Relaxed structures: YAs on InGaAs2(110)

The contact is strained to fit the semiconductor's face, in one or more orientations, and the learned potential PET-MAD chose the terminations. DFT then relaxed each cell, with the semiconductor's middle held.

A periodic cell with two interfaces (As40Ga12In14Y14), relaxed in r2SCAN:
80
Lattice="4.1541 5.9201 0 -4.1541 5.9201 0 -0.0188 5.9246 41.7906" pbc="T T T"
Ga 0 5.92 1.038
As -2.077 7.283 1.038
As 2.077 7.283 1.038
Ga 0 11.84 1.038
As 0 4.557 3.116
In -2.077 8.88 3.116
In 2.077 8.88 3.116
As 0 10.477 3.116
Ga 0 5.92 5.193
As -2.077 7.283 5.193
As 2.077 7.283 5.193
Ga 0 11.84 5.193
As -0.003 4.567 7.269
In -2.08 8.889 7.261
In 2.074 8.889 7.261
As -0.003 10.488 7.269
As -2.082 7.246 9.301
As 2.072 7.246 9.301
Ga -0.005 5.881 9.379
Ga -0.005 11.802 9.379
In -2.085 8.828 11.341
In 2.07 8.828 11.341
As -0.008 4.653 11.49
As -0.008 10.573 11.49
Y -2.087 5.139 13.753
Y 2.067 5.139 13.753
As -2.088 8.016 13.813
As 2.066 8.016 13.813
As -0.01 5.117 15.751
Y -0.01 8.087 15.762
As -0.01 11.037 15.751
Y -0.01 14.007 15.762
As -2.088 8.075 17.817
As 2.066 8.075 17.817
Y -2.087 11.038 17.818
Y 2.067 11.038 17.818
As -0.011 5.116 19.857
Y -0.01 8.078 19.857
As -0.011 11.037 19.857
Y -0.01 13.998 19.857
As -2.088 8.076 21.898
As 2.066 8.076 21.898
Y -2.088 11.039 21.896
Y 2.066 11.039 21.896
As -0.011 5.118 23.963
Y -0.011 8.088 23.952
As -0.011 11.038 23.963
Y -0.011 14.008 23.952
As -2.088 8.017 25.902
As 2.066 8.017 25.902
Y -2.088 11.06 25.961
Y 2.066 11.06 25.961
As -0.012 4.656 28.224
As -0.012 10.576 28.224
In -2.089 8.831 28.374
In 2.065 8.831 28.374
Ga -0.013 5.887 30.334
Ga -0.013 11.807 30.334
As -2.09 13.171 30.415
As 2.064 13.171 30.415
As -0.014 10.493 32.443
As -0.014 16.413 32.443
In -2.091 8.894 32.454
In 2.063 8.894 32.454
Ga -0.016 5.923 34.521
Ga -0.016 11.843 34.521
As -2.093 13.21 34.523
As 2.061 13.21 34.523
In -2.096 8.885 36.598
In 2.058 8.885 36.598
As -0.019 10.482 36.598
As -0.019 16.402 36.598
Ga -0.019 5.925 38.675
Ga -0.019 11.845 38.675
As -2.096 13.207 38.675
As 2.058 13.207 38.675
In -2.096 8.885 40.752
In 2.058 8.885 40.752
As -0.019 10.482 40.752
As -0.019 16.402 40.752

A periodic cell with two interfaces (As82Ga24In28Y30), relaxed in r2SCAN:
164
Lattice="8.3083 0 0 0 11.8402 0 4.1403 -3.9576 42.2392" pbc="T T T"
Ga 4.154 0 1.038
Ga 8.308 0 1.038
As 2.077 1.363 1.038
As 6.231 1.363 1.038
Ga 4.154 5.92 1.038
Ga 8.308 5.92 1.038
As 2.077 7.283 1.038
As 6.231 7.283 1.038
In 2.077 2.96 3.116
In 6.231 2.96 3.116
As 4.154 4.557 3.116
As 8.308 4.557 3.116
In 2.077 8.88 3.116
In 6.231 8.88 3.116
As 4.154 10.477 3.116
As 8.308 10.477 3.116
Ga 4.154 0 5.193
Ga 8.308 0 5.193
As 2.077 1.363 5.193
As 6.231 1.363 5.193
Ga 4.154 5.92 5.193
Ga 8.308 5.92 5.193
As 2.077 7.283 5.193
As 6.231 7.283 5.193
As 4.151 10.39 7.19
As 8.306 10.39 7.19
In 2.074 3.007 7.259
In 6.228 3.007 7.258
As 4.151 4.601 7.271
As 8.305 4.601 7.271
In 2.074 8.793 7.349
In 6.228 8.793 7.349
Ga 4.149 0 9.142
Ga 8.304 0 9.142
As 2.072 1.323 9.252
As 6.227 1.323 9.252
Ga 4.149 5.861 9.415
Ga 8.303 5.861 9.415
As 2.072 7.252 9.536
As 6.226 7.252 9.536
As 4.149 10.721 11.267
As 8.303 10.721 11.267
In 2.072 2.863 11.353
In 6.226 2.863 11.353
As 4.149 4.465 11.424
As 8.303 4.465 11.424
In 2.071 9.186 11.384
In 6.226 9.186 11.384
As 2.071 1.695 13.954
As 6.225 1.695 13.954
Y 4.148 -0.326 14.073
Y 8.303 -0.326 14.073
Y 4.148 3.738 14.2
Y 8.302 3.738 14.2
As 2.071 9.473 14.212
As 6.225 9.473 14.212
As 2.071 5.657 14.374
As 6.226 5.657 14.374
Y 4.148 7.518 14.431
Y 8.302 7.518 14.431
As 4.149 -0.309 17.044
As 8.303 -0.309 17.044
Y 2.072 1.671 17.057
Y 6.226 1.671 17.057
As 4.149 3.621 17.138
As 8.303 3.621 17.138
Y 2.072 5.595 17.216
Y 6.226 5.595 17.216
Y 2.072 9.558 17.178
Y 6.226 9.558 17.178
As 4.149 7.594 17.257
As 8.303 7.594 17.257
Y 4.15 -0.313 20.046
Y 8.304 -0.313 20.046
As 2.073 1.653 19.985
As 6.227 1.653 19.985
Y 4.15 3.63 20.044
Y 8.304 3.63 20.044
As 2.073 5.614 20.129
As 6.227 5.614 20.129
Y 4.15 7.586 20.147
Y 8.304 7.586 20.147
As 2.073 9.557 20.117
As 6.227 9.557 20.117
Y 6.227 1.641 22.921
Y 10.381 1.641 22.921
As 4.15 3.639 22.927
As 8.304 3.639 22.927
As 4.15 -0.332 22.974
As 8.304 -0.332 22.974
Y 6.227 5.608 23.024
Y 10.381 5.608 23.024
As 4.15 7.59 23.132
As 8.304 7.59 23.132
Y 6.227 9.566 23.075
Y 10.381 9.566 23.075
Y 4.15 3.551 25.749
Y 8.304 3.551 25.749
As 6.227 1.69 25.764
As 10.381 1.69 25.764
Y 4.15 -0.223 25.935
Y 8.304 -0.223 25.935
As 6.227 5.511 25.97
As 10.381 5.511 25.97
Y 4.15 7.564 26.099
Y 8.304 7.564 26.099
As 6.227 -2.258 26.194
As 10.381 -2.258 26.194
As 4.15 0.52 28.721
As 8.304 0.52 28.721
In 6.227 -1.082 28.795
In 10.381 -1.082 28.795
In 6.225 5.245 28.786
In 10.38 5.245 28.786
As 4.148 6.779 28.906
As 8.302 6.779 28.906
As 6.226 3.301 30.617
As 10.38 3.301 30.617
Ga 4.149 1.909 30.739
Ga 8.303 1.909 30.739
As 6.225 -2.617 30.903
As 10.38 -2.616 30.903
Ga 4.148 7.901 31.028
Ga 8.302 7.901 31.028
In 6.224 4.85 32.799
In 10.378 4.85 32.799
In 6.223 -0.93 32.891
In 10.377 -0.93 32.891
As 4.146 0.661 32.893
As 8.3 0.661 32.893
As 4.147 6.445 32.978
As 8.301 6.445 32.978
As 6.221 -2.582 34.95
As 10.375 -2.582 34.95
As 10.375 3.332 34.95
Ga 4.144 1.979 34.982
Ga 8.298 1.979 34.981
As 6.221 3.331 34.95
Ga 4.144 7.882 34.991
Ga 8.298 7.882 34.991
In 6.217 -0.998 37.046
In 10.372 -0.998 37.046
As 4.14 0.6 37.046
As 8.294 0.6 37.046
In 6.217 4.923 37.046
In 10.372 4.923 37.046
As 4.14 6.52 37.046
As 8.294 6.52 37.046
As 6.217 -2.595 39.124
As 10.371 -2.595 39.124
Ga 4.14 1.963 39.124
Ga 8.294 1.963 39.124
As 6.217 3.325 39.124
As 10.371 3.325 39.124
Ga 4.14 7.883 39.124
Ga 8.294 7.883 39.124
In 6.217 -0.998 41.201
In 10.371 -0.998 41.201
As 4.14 0.6 41.201
As 8.294 0.6 41.201
In 6.217 4.923 41.201
In 10.371 4.923 41.201
As 4.14 6.52 41.201
As 8.294 6.52 41.201
